Relaxed structures from a DFT study of the hcp Ti(0001) / fcc Ir(111) junction

They can include metastable forms and reference structures, such as a clean host or a free molecule. Learned potentials proposed many of the starting structures, and made any amorphous part.

The stack (Ir80Ti65), relaxed in r2SCAN under constraints:
145
Lattice="10.7301 0 0 -5.3651 9.2926 0 0 0 34" pbc="T T F"
Ti 6.19 0.238 6.5
Ti 3.302 0.953 6.5
Ti 0.413 1.668 6.5
Ti 8.254 2.383 6.5
Ti 5.365 3.098 6.5
Ti 2.476 3.812 6.5
Ti -0.413 4.527 6.5
Ti 7.429 5.242 6.5
Ti 4.54 5.957 6.5
Ti 1.651 6.672 6.5
Ti -1.238 7.386 6.5
Ti -4.127 8.101 6.5
Ti 3.714 8.816 6.5
Ti 0 0 8.795
Ti 7.841 0.715 8.795
Ti 4.952 1.43 8.795
Ti 2.063 2.144 8.795
Ti -0.825 2.859 8.795
Ti 7.016 3.574 8.795
Ti 4.127 4.289 8.795
Ti 1.238 5.004 8.795
Ti -1.651 5.718 8.795
Ti 6.19 6.433 8.795
Ti 3.302 7.148 8.795
Ti 0.413 7.863 8.795
Ti -2.476 8.578 8.795
Ti 6.192 0.245 11.121
Ti 3.298 0.948 11.121
Ti 0.402 1.669 11.126
Ti 8.264 2.392 11.126
Ti 5.368 3.097 11.111
Ti 2.48 3.802 11.114
Ti -0.405 4.514 11.127
Ti 7.439 5.248 11.114
Ti 4.542 5.955 11.107
Ti 1.653 6.67 11.111
Ti -1.228 7.382 11.121
Ti -4.125 8.101 11.111
Ti 3.707 8.818 11.114
Ti 7.845 0.759 13.428
Ti 4.92 1.45 13.442
Ti 2.026 2.121 13.429
Ti 6.969 3.6 13.398
Ti 4.101 4.284 13.39
Ti 1.289 5.032 13.4
Ti -1.607 5.695 13.43
Ti 6.21 6.411 13.388
Ti 3.316 7.174 13.389
Ti 0.453 7.883 13.441
Ti -2.472 8.534 13.441
Ti 5.37 9.237 13.399
Ti -0.823 2.859 13.469
Ti 6.122 0.33 15.7
Ti 3.266 0.842 15.699
Ti 0.334 1.462 15.707
Ti 8.114 2.553 15.705
Ti 5.286 3.145 15.724
Ti 2.507 3.649 15.703
Ti -0.187 4.559 15.708
Ti 7.558 5.347 15.698
Ti 4.545 5.957 15.667
Ti 1.744 6.719 15.722
Ti -1.111 7.407 15.701
Ti -4.119 8.007 15.722
Ti 3.572 8.875 15.701
Ir 3.256 2.148 17.848
Ir 1.91 9.003 17.848
Ir -0.806 9.06 17.825
Ir 5.964 2.041 17.854
Ir 4.549 4.441 17.851
Ir 7.205 4.354 17.881
Ir 1.847 4.482 17.884
Ir -2.213 6.736 17.851
Ir 0.462 6.711 17.856
Ir 3.247 6.737 17.851
Ir 5.886 6.715 17.851
Ir -3.475 9.137 17.852
Ir 4.631 9.055 17.882
Ir 8.642 2.044 17.978
Ir 0.554 2.164 17.979
Ir -0.872 4.394 17.989
Ir 5.904 0.526 20.17
Ir 8.595 0.512 20.188
Ir 0.563 0.564 20.187
Ir 3.235 0.551 20.17
Ir 7.251 2.833 20.188
Ir -0.802 2.865 20.222
Ir 1.903 2.889 20.189
Ir 4.576 2.855 20.167
Ir -2.178 5.196 20.191
Ir 0.508 5.2 20.189
Ir 3.213 5.202 20.161
Ir 5.896 5.176 20.161
Ir -3.484 7.528 20.167
Ir -0.819 7.52 20.171
Ir 1.864 7.506 20.166
Ir 4.577 7.513 20.161
Ir 1.891 1.327 22.409
Ir 4.569 1.318 22.405
Ir 7.249 1.304 22.408
Ir 9.933 1.314 22.415
Ir 0.542 3.647 22.415
Ir 3.231 3.648 22.406
Ir 5.908 3.638 22.407
Ir 8.582 3.64 22.415
Ir -0.814 5.969 22.408
Ir 1.878 5.963 22.407
Ir 4.563 5.963 22.402
Ir 7.235 5.968 22.406
Ir -2.146 8.291 22.405
Ir 0.539 8.282 22.405
Ir 3.224 8.276 22.405
Ir 5.906 8.291 22.407
Ir 0.541 2.092 24.619
Ir 3.224 2.092 24.619
Ir 5.906 2.092 24.619
Ir 8.589 2.092 24.619
Ir -0.8 4.415 24.619
Ir 1.882 4.415 24.619
Ir 4.565 4.415 24.619
Ir 7.247 4.415 24.619
Ir -2.141 6.738 24.619
Ir 0.541 6.738 24.619
Ir 3.224 6.738 24.619
Ir 5.906 6.738 24.619
Ir -3.483 9.061 24.619
Ir -0.8 9.061 24.619
Ir 1.882 9.061 24.619
Ir 4.565 9.061 24.619
Ir 0.541 0.543 26.854
Ir 3.224 0.543 26.854
Ir 5.906 0.543 26.854
Ir 8.589 0.543 26.854
Ir -0.8 2.866 26.854
Ir 1.882 2.866 26.854
Ir 4.565 2.866 26.854
Ir 7.247 2.866 26.854
Ir -2.141 5.189 26.854
Ir 0.541 5.189 26.854
Ir 3.224 5.189 26.854
Ir 5.906 5.189 26.854
Ir -3.483 7.513 26.854
Ir -0.8 7.513 26.854
Ir 1.882 7.513 26.854
Ir 4.565 7.513 26.854

The stack (Ir80Ti65), relaxed in r2SCAN under constraints:
145
Lattice="10.7301 0 0 -5.3651 9.2926 0 0 0 34" pbc="T T F"
Ti 6.19 0.238 6.5
Ti 3.302 0.953 6.5
Ti 0.413 1.668 6.5
Ti 8.254 2.383 6.5
Ti 5.365 3.098 6.5
Ti 2.476 3.812 6.5
Ti -0.413 4.527 6.5
Ti 7.429 5.242 6.5
Ti 4.54 5.957 6.5
Ti 1.651 6.672 6.5
Ti -1.238 7.386 6.5
Ti -4.127 8.101 6.5
Ti 3.714 8.816 6.5
Ti 0 0 8.795
Ti 7.841 0.715 8.795
Ti 4.952 1.43 8.795
Ti 2.063 2.144 8.795
Ti -0.825 2.859 8.795
Ti 7.016 3.574 8.795
Ti 4.127 4.289 8.795
Ti 1.238 5.004 8.795
Ti -1.651 5.718 8.795
Ti 6.19 6.433 8.795
Ti 3.302 7.148 8.795
Ti 0.413 7.863 8.795
Ti -2.476 8.578 8.795
Ti 6.202 0.238 11.118
Ti 3.301 0.955 11.107
Ti 0.407 1.666 11.113
Ti 8.258 2.381 11.127
Ti 5.362 3.092 11.119
Ti 2.467 3.814 11.126
Ti -0.403 4.529 11.12
Ti 7.432 5.23 11.114
Ti 4.542 5.942 11.124
Ti 1.664 6.67 11.128
Ti -1.225 7.385 11.109
Ti -4.127 8.089 11.107
Ti 3.721 8.808 11.118
Ti 0.038 0.027 13.4
Ti 4.965 1.373 13.409
Ti 2.053 2.133 13.397
Ti -0.814 2.893 13.449
Ti 4.097 4.234 13.426
Ti 1.227 5.049 13.443
Ti -1.695 5.728 13.398
Ti 6.19 6.407 13.4
Ti 3.366 7.15 13.426
Ti 0.44 7.861 13.41
Ti -2.472 8.563 13.376
Ti 7.882 0.698 13.455
Ti 6.987 3.557 13.454
Ti 6.299 0.264 15.734
Ti 3.226 0.906 15.671
Ti 0.338 1.72 15.735
Ti 8.254 2.398 15.709
Ti 5.316 2.938 15.707
Ti 2.282 3.765 15.697
Ti -0.513 4.667 15.706
Ti 7.405 5.171 15.738
Ti 4.617 5.735 15.698
Ti 1.818 6.822 15.711
Ti -1.189 7.474 15.666
Ti -4.076 8.026 15.666
Ti 3.882 8.837 15.718
Ir 4.214 1.689 17.843
Ir 6.859 1.704 17.845
Ir 8.269 3.979 17.85
Ir -1.18 6.285 17.844
Ir -2.515 8.637 17.809
Ir 5.534 8.66 17.846
Ir 9.541 1.627 17.851
Ir 1.584 1.657 17.881
Ir 0.234 3.927 17.896
Ir 5.569 4.074 17.873
Ir 4.152 6.383 17.944
Ir 6.86 6.376 17.873
Ir 0.119 8.59 17.877
Ir 2.765 8.624 17.885
Ir 2.912 4.019 17.978
Ir 1.478 6.262 17.999
Ir 1.516 0.126 20.159
Ir 4.201 0.124 20.159
Ir 6.861 0.134 20.179
Ir 9.537 0.121 20.175
Ir 0.172 2.42 20.18
Ir 2.88 2.446 20.178
Ir 8.219 2.441 20.173
Ir 5.553 2.463 20.175
Ir -1.159 4.74 20.178
Ir 1.521 4.74 20.214
Ir 4.222 4.791 20.205
Ir 6.898 4.771 20.176
Ir -2.514 7.083 20.158
Ir 0.151 7.077 20.185
Ir 2.825 7.099 20.208
Ir 5.53 7.111 20.171
Ir 0.177 0.887 22.404
Ir 2.859 0.894 22.405
Ir 5.532 0.899 22.405
Ir 8.216 0.896 22.407
Ir -1.163 3.21 22.407
Ir 1.52 3.206 22.415
Ir 4.206 3.226 22.412
Ir 6.885 3.224 22.408
Ir -2.503 5.544 22.404
Ir 0.175 5.533 22.414
Ir 2.858 5.544 22.415
Ir 5.549 5.552 22.413
Ir -3.848 7.867 22.402
Ir -1.172 7.865 22.404
Ir 1.502 7.869 22.414
Ir 4.192 7.868 22.413
Ir 1.517 1.669 24.62
Ir 4.2 1.669 24.62
Ir 6.882 1.669 24.62
Ir 9.565 1.669 24.62
Ir 0.176 3.992 24.62
Ir 2.858 3.992 24.62
Ir 5.541 3.992 24.62
Ir 8.223 3.992 24.62
Ir -1.165 6.315 24.62
Ir 1.517 6.315 24.62
Ir 4.2 6.315 24.62
Ir 6.882 6.315 24.62
Ir -2.507 8.639 24.62
Ir 0.176 8.639 24.62
Ir 2.858 8.639 24.62
Ir 5.541 8.639 24.62
Ir 1.517 0.12 26.855
Ir 4.2 0.12 26.855
Ir 6.882 0.12 26.855
Ir 9.565 0.12 26.855
Ir 0.176 2.444 26.855
Ir 2.858 2.444 26.855
Ir 5.541 2.444 26.855
Ir 8.223 2.444 26.855
Ir -1.165 4.767 26.855
Ir 1.517 4.767 26.855
Ir 4.2 4.767 26.855
Ir 6.882 4.767 26.855
Ir -2.507 7.09 26.855
Ir 0.176 7.09 26.855
Ir 2.858 7.09 26.855
Ir 5.541 7.09 26.855

The stack (Ir80Ti65), relaxed in r2SCAN under constraints:
145
Lattice="10.7301 0 0 -5.3651 9.2926 0 0 0 34" pbc="T T F"
Ti 6.19 0.238 6.5
Ti 3.302 0.953 6.5
Ti 0.413 1.668 6.5
Ti 8.254 2.383 6.5
Ti 5.365 3.098 6.5
Ti 2.476 3.812 6.5
Ti -0.413 4.527 6.5
Ti 7.429 5.242 6.5
Ti 4.54 5.957 6.5
Ti 1.651 6.672 6.5
Ti -1.238 7.386 6.5
Ti -4.127 8.101 6.5
Ti 3.714 8.816 6.5
Ti 0 0 8.795
Ti 7.841 0.715 8.795
Ti 4.952 1.43 8.795
Ti 2.063 2.144 8.795
Ti -0.825 2.859 8.795
Ti 7.016 3.574 8.795
Ti 4.127 4.289 8.795
Ti 1.238 5.004 8.795
Ti -1.651 5.718 8.795
Ti 6.19 6.433 8.795
Ti 3.302 7.148 8.795
Ti 0.413 7.863 8.795
Ti -2.476 8.578 8.795
Ti 6.186 0.238 11.114
Ti 3.306 0.961 11.118
Ti 0.407 1.662 11.118
Ti 8.247 2.381 11.125
Ti 5.374 3.105 11.124
Ti 2.478 3.813 11.109
Ti -0.407 4.518 11.115
Ti 7.438 5.23 11.125
Ti 4.55 5.96 11.114
Ti 1.655 6.669 11.109
Ti -1.231 7.384 11.109
Ti -4.115 8.094 11.118
Ti 3.717 8.811 11.109
Ti 7.851 0.66 13.4
Ti 4.968 1.473 13.424
Ti 2.032 2.169 13.432
Ti -0.866 2.84 13.425
Ti 4.084 4.31 13.399
Ti 1.223 5.006 13.398
Ti -1.601 5.746 13.401
Ti 6.231 6.398 13.423
Ti 3.314 7.126 13.397
Ti 0.433 7.877 13.398
Ti -2.426 8.593 13.43
Ti 5.365 9.242 13.43
Ti 7.021 3.572 13.453
Ti 6.058 0.265 15.704
Ti 3.247 1.046 15.669
Ti 0.369 1.557 15.669
Ti 8.154 2.194 15.704
Ti 5.258 3.276 15.702
Ti 2.425 3.867 15.727
Ti -0.357 4.381 15.702
Ti 7.653 5.247 15.704
Ti 4.643 6.068 15.701
Ti 1.662 6.668 15.712
Ti -1.141 7.401 15.726
Ti -3.997 8.105 15.667
Ti 3.699 8.734 15.727
Ir 4.371 0.442 17.847
Ir 1.676 0.473 17.765
Ir 0.359 2.822 17.846
Ir 5.669 7.445 17.848
Ir 7.122 0.485 17.882
Ir 9.759 0.53 17.867
Ir 3.053 2.737 17.865
Ir 4.333 5.042 17.879
Ir 1.644 5.124 17.862
Ir -1.057 5.182 17.884
Ir -2.415 7.444 17.868
Ir 3.031 7.411 17.862
Ir 0.355 7.469 17.861
Ir 5.742 2.745 17.981
Ir 8.411 2.854 17.984
Ir 6.982 5.11 17.991
Ir -0.987 2.039 20.181
Ir 1.684 2.024 20.154
Ir 4.37 2 20.18
Ir 7.076 2.013 20.211
Ir 2.999 4.34 20.184
Ir 5.679 4.323 20.212
Ir -2.351 4.376 20.212
Ir 0.326 4.371 20.173
Ir 4.345 6.646 20.174
Ir -3.71 6.672 20.183
Ir -0.999 6.69 20.185
Ir 1.679 6.669 20.19
Ir -5.033 8.993 20.154
Ir -2.346 8.985 20.154
Ir 0.364 8.99 20.173
Ir 3.036 8.976 20.184
Ir 0.342 1.248 22.403
Ir 3.019 1.243 22.403
Ir 5.708 1.244 22.414
Ir 8.398 1.243 22.415
Ir -1.004 3.576 22.415
Ir 1.672 3.565 22.404
Ir 4.352 3.56 22.415
Ir 7.043 3.569 22.419
Ir -2.349 5.906 22.415
Ir 0.334 5.899 22.408
Ir 3.016 5.888 22.408
Ir 5.696 5.889 22.416
Ir -3.69 8.22 22.404
Ir -1.006 8.224 22.404
Ir 1.684 8.216 22.408
Ir 4.368 8.213 22.405
Ir 1.678 0.473 24.62
Ir 4.361 0.473 24.62
Ir 7.043 0.473 24.62
Ir 9.726 0.473 24.62
Ir 0.337 2.796 24.62
Ir 3.02 2.796 24.62
Ir 5.702 2.796 24.62
Ir 8.385 2.796 24.62
Ir -1.004 5.119 24.62
Ir 1.678 5.119 24.62
Ir 4.361 5.119 24.62
Ir 7.043 5.119 24.62
Ir -2.345 7.442 24.62
Ir 0.337 7.442 24.62
Ir 3.02 7.442 24.62
Ir 5.702 7.442 24.62
Ir -1.004 2.021 26.856
Ir 1.678 2.021 26.856
Ir 4.361 2.021 26.856
Ir 7.043 2.021 26.856
Ir -2.345 4.345 26.856
Ir 0.337 4.345 26.856
Ir 3.02 4.345 26.856
Ir 5.702 4.345 26.856
Ir -3.687 6.668 26.856
Ir -1.004 6.668 26.856
Ir 1.678 6.668 26.856
Ir 4.361 6.668 26.856
Ir -5.028 8.991 26.856
Ir -2.345 8.991 26.856
Ir 0.337 8.991 26.856
Ir 3.02 8.991 26.856

The stack (Ir80Ti65), relaxed in r2SCAN under constraints:
145
Lattice="10.7301 0 0 -5.3651 9.2926 0 0 0 34" pbc="T T F"
Ti 6.19 0.238 6.5
Ti 3.302 0.953 6.5
Ti 0.413 1.668 6.5
Ti 8.254 2.383 6.5
Ti 5.365 3.098 6.5
Ti 2.476 3.812 6.5
Ti -0.413 4.527 6.5
Ti 7.429 5.242 6.5
Ti 4.54 5.957 6.5
Ti 1.651 6.672 6.5
Ti -1.238 7.386 6.5
Ti -4.127 8.101 6.5
Ti 3.714 8.816 6.5
Ti 0 0 8.795
Ti 7.841 0.715 8.795
Ti 4.952 1.43 8.795
Ti 2.063 2.144 8.795
Ti -0.825 2.859 8.795
Ti 7.016 3.574 8.795
Ti 4.127 4.289 8.795
Ti 1.238 5.004 8.795
Ti -1.651 5.718 8.795
Ti 6.19 6.433 8.795
Ti 3.302 7.148 8.795
Ti 0.413 7.863 8.795
Ti -2.476 8.578 8.795
Ti 6.198 0.232 11.123
Ti 3.302 0.952 11.112
Ti 0.405 1.669 11.116
Ti 8.255 2.389 11.123
Ti 5.358 3.092 11.123
Ti 2.462 3.815 11.132
Ti -0.401 4.536 11.132
Ti 7.429 5.24 11.112
Ti 4.542 5.946 11.118
Ti 1.656 6.656 11.133
Ti -1.23 7.391 11.117
Ti -4.126 8.099 11.108
Ti 3.715 8.813 11.112
Ti 0.008 0.025 13.388
Ti 7.878 0.733 13.44
Ti 4.952 1.385 13.439
Ti 2.069 2.09 13.402
Ti -0.821 2.904 13.431
Ti 6.979 3.592 13.441
Ti 4.083 4.267 13.432
Ti -1.703 5.737 13.402
Ti 6.162 6.424 13.39
Ti 3.344 7.178 13.405
Ti 0.45 7.833 13.432
Ti -2.46 8.556 13.388
Ti 1.237 5.004 13.484
Ti 6.309 0.258 15.702
Ti 3.309 0.852 15.73
Ti 0.275 1.724 15.708
Ti 8.181 2.468 15.702
Ti 5.325 2.983 15.701
Ti 2.4 3.605 15.732
Ti -0.561 4.689 15.73
Ti 7.336 5.279 15.733
Ti 4.558 5.798 15.711
Ti 1.864 6.713 15.735
Ti -1.124 7.48 15.704
Ti -4.128 8.098 15.663
Ti 3.801 8.87 15.731
Ir 9.333 1.844 17.835
Ir 6.617 1.903 17.805
Ir 3.95 1.983 17.849
Ir 5.314 4.284 17.836
Ir 6.608 6.579 17.834
Ir -2.789 8.852 17.834
Ir -0.156 8.871 17.835
Ir 5.305 8.87 17.833
Ir 1.322 1.9 17.885
Ir 8.024 4.173 17.85
Ir -1.464 6.491 17.884
Ir 3.904 6.614 17.89
Ir 2.515 8.845 17.852
Ir -0.031 4.181 17.998
Ir 2.61 4.296 18.004
Ir 1.19 6.526 18.014
Ir 9.283 0.347 20.178
Ir 1.274 0.352 20.173
Ir 3.937 0.374 20.178
Ir 6.596 0.365 20.189
Ir -0.074 2.632 20.21
Ir 2.629 2.697 20.209
Ir 5.296 2.69 20.187
Ir 7.961 2.654 20.188
Ir -1.427 4.961 20.21
Ir 3.97 5.035 20.213
Ir 6.636 4.989 20.178
Ir -2.782 7.307 20.172
Ir -0.134 7.334 20.214
Ir 2.561 7.343 20.213
Ir 5.269 7.343 20.173
Ir 1.255 4.999 20.261
Ir 1.26 1.902 22.429
Ir 3.94 1.906 22.433
Ir 6.62 1.904 22.436
Ir 9.303 1.901 22.43
Ir -0.086 4.221 22.444
Ir 2.6 4.231 22.444
Ir 5.28 4.229 22.429
Ir 7.962 4.223 22.433
Ir -1.432 6.545 22.429
Ir 6.618 6.549 22.416
Ir 1.249 6.552 22.445
Ir 3.935 6.556 22.43
Ir -2.769 8.873 22.416
Ir -0.09 8.874 22.43
Ir 2.592 8.875 22.433
Ir 5.278 8.873 22.416
Ir -0.089 1.129 24.637
Ir 2.594 1.129 24.637
Ir 5.277 1.129 24.637
Ir 7.959 1.129 24.637
Ir -1.43 3.452 24.637
Ir 1.253 3.452 24.637
Ir 3.935 3.452 24.637
Ir 6.618 3.452 24.637
Ir -2.771 5.776 24.637
Ir -0.089 5.776 24.637
Ir 2.594 5.776 24.637
Ir 5.277 5.776 24.637
Ir -4.112 8.099 24.637
Ir -1.43 8.099 24.637
Ir 1.253 8.099 24.637
Ir 3.935 8.099 24.637
Ir 1.253 0.355 26.873
Ir 3.935 0.355 26.873
Ir 6.618 0.355 26.873
Ir 9.3 0.355 26.873
Ir -0.089 2.678 26.873
Ir 2.594 2.678 26.873
Ir 5.277 2.678 26.873
Ir 7.959 2.678 26.873
Ir -1.43 5.001 26.873
Ir 1.253 5.001 26.873
Ir 3.935 5.001 26.873
Ir 6.618 5.001 26.873
Ir -2.771 7.324 26.873
Ir -0.089 7.324 26.873
Ir 2.594 7.324 26.873
Ir 5.277 7.324 26.873

The stack (Ir77Ti65), relaxed in r2SCAN under constraints:
142
Lattice="10.7301 0 0 -5.3651 9.2926 0 0 0 34" pbc="T T F"
Ti 6.19 0.238 6.5
Ti 3.302 0.953 6.5
Ti 0.413 1.668 6.5
Ti 8.254 2.383 6.5
Ti 5.365 3.098 6.5
Ti 2.476 3.812 6.5
Ti -0.413 4.527 6.5
Ti 7.429 5.242 6.5
Ti 4.54 5.957 6.5
Ti 1.651 6.672 6.5
Ti -1.238 7.386 6.5
Ti -4.127 8.101 6.5
Ti 3.714 8.816 6.5
Ti 0 0 8.795
Ti 7.841 0.715 8.795
Ti 4.952 1.43 8.795
Ti 2.063 2.144 8.795
Ti -0.825 2.859 8.795
Ti 7.016 3.574 8.795
Ti 4.127 4.289 8.795
Ti 1.238 5.004 8.795
Ti -1.651 5.718 8.795
Ti 6.19 6.433 8.795
Ti 3.302 7.148 8.795
Ti 0.413 7.863 8.795
Ti -2.476 8.578 8.795
Ti 6.168 0.205 11.088
Ti 3.251 0.951 11.118
Ti 8.293 2.377 11.088
Ti 5.349 3.131 11.088
Ti 7.454 5.284 11.118
Ti -4.127 8.099 11.06
Ti 3.74 8.771 11.117
Ti 0.433 1.706 11.162
Ti 2.475 3.785 11.188
Ti -0.434 4.539 11.188
Ti 4.495 5.951 11.161
Ti 1.672 6.682 11.188
Ti -1.212 7.348 11.162
Ti 0.097 0.086 13.344
Ti 7.828 0.713 13.286
Ti 4.956 1.441 13.286
Ti 7.023 3.561 13.287
Ti 6.063 6.472 13.345
Ti -2.45 8.447 13.344
Ti -0.77 2.833 13.415
Ti 4.119 4.348 13.416
Ti 1.238 5.003 13.438
Ti 0.363 7.824 13.416
Ti 2.09 2.172 13.549
Ti -1.64 5.68 13.549
Ti 3.26 7.156 13.548
Ti 3.522 0.712 15.548
Ti 7.111 5.169 15.548
Ti -4.128 8.098 15.504
Ti 3.81 9.124 15.548
Ti 6.254 0.299 15.555
Ti 8.167 2.405 15.558
Ti 5.385 3.009 15.556
Ti 2.756 3.765 16.029
Ti -0.594 4.304 16.027
Ti 1.549 6.938 16.031
Ti 0.881 1.474 16.347
Ti 4.47 6.451 16.341
Ti -1.637 7.075 16.348
Ir 6.602 1.904 17.636
Ir 9.444 1.88 17.647
Ir -0.205 8.753 17.649
Ir 3.85 1.998 17.655
Ir 8.058 4.24 17.656
Ir 5.208 4.375 17.651
Ir 6.745 6.57 17.693
Ir 5.204 8.74 17.693
Ir 2.531 8.772 17.656
Ir -2.874 8.989 17.693
Ir 1.093 3.491 17.785
Ir 2.619 5.63 17.783
Ir 0.002 5.879 17.783
Ir 6.596 0.345 19.92
Ir 9.284 0.34 19.923
Ir 3.905 0.367 19.922
Ir 5.253 2.692 19.918
Ir 7.958 2.68 19.92
Ir 6.618 5.01 19.924
Ir 1.225 0.35 19.976
Ir -0.102 2.656 20.026
Ir 2.57 2.674 19.998
Ir -1.447 5.014 19.998
Ir 1.237 5.003 20.041
Ir 3.939 5.016 20.026
Ir -2.786 7.34 19.977
Ir -0.125 7.336 20.025
Ir 2.59 7.322 19.997
Ir 5.274 7.319 19.976
Ir -0.108 1.125 22.215
Ir 2.579 1.133 22.202
Ir 5.258 1.136 22.183
Ir 7.941 1.126 22.182
Ir -1.445 3.448 22.19
Ir 1.238 3.447 22.226
Ir 3.927 3.455 22.191
Ir 6.609 3.454 22.182
Ir -2.784 5.775 22.202
Ir -0.109 5.781 22.225
Ir 2.586 5.78 22.225
Ir 5.268 5.776 22.216
Ir -4.127 8.1 22.207
Ir -1.446 8.106 22.215
Ir 1.235 8.105 22.189
Ir 3.919 8.1 22.202
Ir 1.24 1.905 24.415
Ir 3.923 1.905 24.415
Ir 6.606 1.905 24.415
Ir 9.288 1.905 24.415
Ir -0.101 4.228 24.415
Ir 2.582 4.228 24.415
Ir 5.264 4.228 24.415
Ir 7.947 4.228 24.415
Ir -1.442 6.551 24.415
Ir 1.24 6.551 24.415
Ir 3.923 6.551 24.415
Ir 6.606 6.551 24.415
Ir -2.783 8.874 24.415
Ir -0.101 8.874 24.415
Ir 2.582 8.874 24.415
Ir 5.264 8.874 24.415
Ir 1.24 0.356 26.651
Ir 3.923 0.356 26.651
Ir 6.606 0.356 26.651
Ir 9.288 0.356 26.651
Ir -0.101 2.679 26.651
Ir 2.582 2.679 26.651
Ir 5.264 2.679 26.651
Ir 7.947 2.679 26.651
Ir -1.442 5.002 26.651
Ir 1.24 5.002 26.651
Ir 3.923 5.002 26.651
Ir 6.606 5.002 26.651
Ir -2.783 7.326 26.651
Ir -0.101 7.326 26.651
Ir 2.582 7.326 26.651
Ir 5.264 7.326 26.651

The stack (Ir77Ti65), relaxed in r2SCAN under constraints:
142
Lattice="10.7301 0 0 -5.3651 9.2926 0 0 0 34" pbc="T T F"
Ti 6.19 0.238 6.5
Ti 3.302 0.953 6.5
Ti 0.413 1.668 6.5
Ti 8.254 2.383 6.5
Ti 5.365 3.098 6.5
Ti 2.476 3.812 6.5
Ti -0.413 4.527 6.5
Ti 7.429 5.242 6.5
Ti 4.54 5.957 6.5
Ti 1.651 6.672 6.5
Ti -1.238 7.386 6.5
Ti -4.127 8.101 6.5
Ti 3.714 8.816 6.5
Ti 0 0 8.795
Ti 7.841 0.715 8.795
Ti 4.952 1.43 8.795
Ti 2.063 2.144 8.795
Ti -0.825 2.859 8.795
Ti 7.016 3.574 8.795
Ti 4.127 4.289 8.795
Ti 1.238 5.004 8.795
Ti -1.651 5.718 8.795
Ti 6.19 6.433 8.795
Ti 3.302 7.148 8.795
Ti 0.413 7.863 8.795
Ti -2.476 8.578 8.795
Ti 6.191 0.236 11.061
Ti 3.327 0.91 11.118
Ti 0.391 1.635 11.09
Ti 8.205 2.38 11.118
Ti 2.515 3.807 11.089
Ti -0.428 4.561 11.089
Ti 1.675 6.713 11.118
Ti 5.386 3.135 11.161
Ti 7.427 5.213 11.188
Ti 4.518 5.97 11.187
Ti -1.283 7.382 11.161
Ti -4.102 8.111 11.188
Ti 3.74 8.777 11.161
Ti 7.869 0.588 13.345
Ti 5.046 1.516 13.345
Ti 2.049 2.141 13.29
Ti -0.821 2.872 13.29
Ti 1.246 4.991 13.29
Ti 0.288 7.899 13.346
Ti 4.183 4.263 13.411
Ti -1.659 5.778 13.413
Ti 6.19 6.432 13.437
Ti 5.314 9.254 13.414
Ti 3.308 7.11 13.548
Ti -2.513 8.589 13.548
Ti 7.043 3.598 13.551
Ti 6.19 0.237 15.505
Ti 3.399 1.262 15.558
Ti 0.479 1.725 15.562
Ti 8.474 2.143 15.557
Ti 2.391 3.839 15.562
Ti -0.395 4.439 15.562
Ti 1.335 6.6 15.557
Ti 7.705 5.199 16.026
Ti 4.365 5.737 16.022
Ti -4.228 8.36 16.024
Ti 5.832 2.905 16.344
Ti -1.305 7.882 16.342
Ti 3.317 8.508 16.341
Ir 2.112 0.899 17.646
Ir 10.106 0.884 17.638
Ir 0.826 3.333 17.629
Ir 3.671 3.304 17.636
Ir -1.922 3.436 17.647
Ir 2.29 5.665 17.646
Ir -0.569 5.813 17.639
Ir 4.791 0.87 17.69
Ir 7.439 1.132 17.689
Ir 0.978 8.001 17.69
Ir 6.05 4.92 17.787
Ir -3.158 7.069 17.787
Ir 4.949 7.308 17.786
Ir 0.812 1.77 19.932
Ir 3.506 1.772 19.93
Ir 8.863 1.795 19.929
Ir -0.52 4.128 19.933
Ir 2.187 4.102 19.931
Ir 0.839 6.436 19.929
Ir 6.18 1.786 19.985
Ir 4.86 4.08 20.024
Ir 7.523 4.107 19.998
Ir 3.511 6.44 19.998
Ir 6.191 6.432 20.027
Ir -1.837 6.454 20.025
Ir -3.191 8.747 19.999
Ir -0.51 8.744 19.985
Ir 2.174 8.763 19.985
Ir 4.821 8.76 20.024
Ir -0.513 1.024 22.203
Ir 2.165 1.017 22.207
Ir 4.845 1.009 22.214
Ir 7.531 1.017 22.214
Ir -1.853 3.334 22.206
Ir 0.826 3.335 22.206
Ir 3.496 3.332 22.204
Ir 6.188 3.33 22.21
Ir -0.507 5.649 22.205
Ir -3.19 5.65 22.22
Ir 2.164 5.655 22.206
Ir 4.838 5.655 22.22
Ir -4.537 7.993 22.22
Ir -1.852 7.981 22.21
Ir 0.829 7.979 22.214
Ir 3.506 7.986 22.209
Ir 0.823 0.237 24.419
Ir 3.505 0.237 24.419
Ir 6.188 0.237 24.419
Ir 8.871 0.237 24.419
Ir -0.518 2.56 24.419
Ir 2.164 2.56 24.419
Ir 4.847 2.56 24.419
Ir 7.529 2.56 24.419
Ir -1.86 4.883 24.419
Ir 0.823 4.883 24.419
Ir 3.505 4.883 24.419
Ir 6.188 4.883 24.419
Ir -3.201 7.207 24.419
Ir -0.518 7.207 24.419
Ir 2.164 7.207 24.419
Ir 4.847 7.207 24.419
Ir 0.823 1.786 26.655
Ir 3.505 1.786 26.655
Ir 6.188 1.786 26.655
Ir 8.871 1.786 26.655
Ir -0.518 4.109 26.655
Ir 2.164 4.109 26.655
Ir 4.847 4.109 26.655
Ir 7.529 4.109 26.655
Ir -1.86 6.432 26.655
Ir 0.823 6.432 26.655
Ir 3.505 6.432 26.655
Ir 6.188 6.432 26.655
Ir -3.201 8.755 26.655
Ir -0.518 8.755 26.655
Ir 2.164 8.755 26.655
Ir 4.847 8.755 26.655
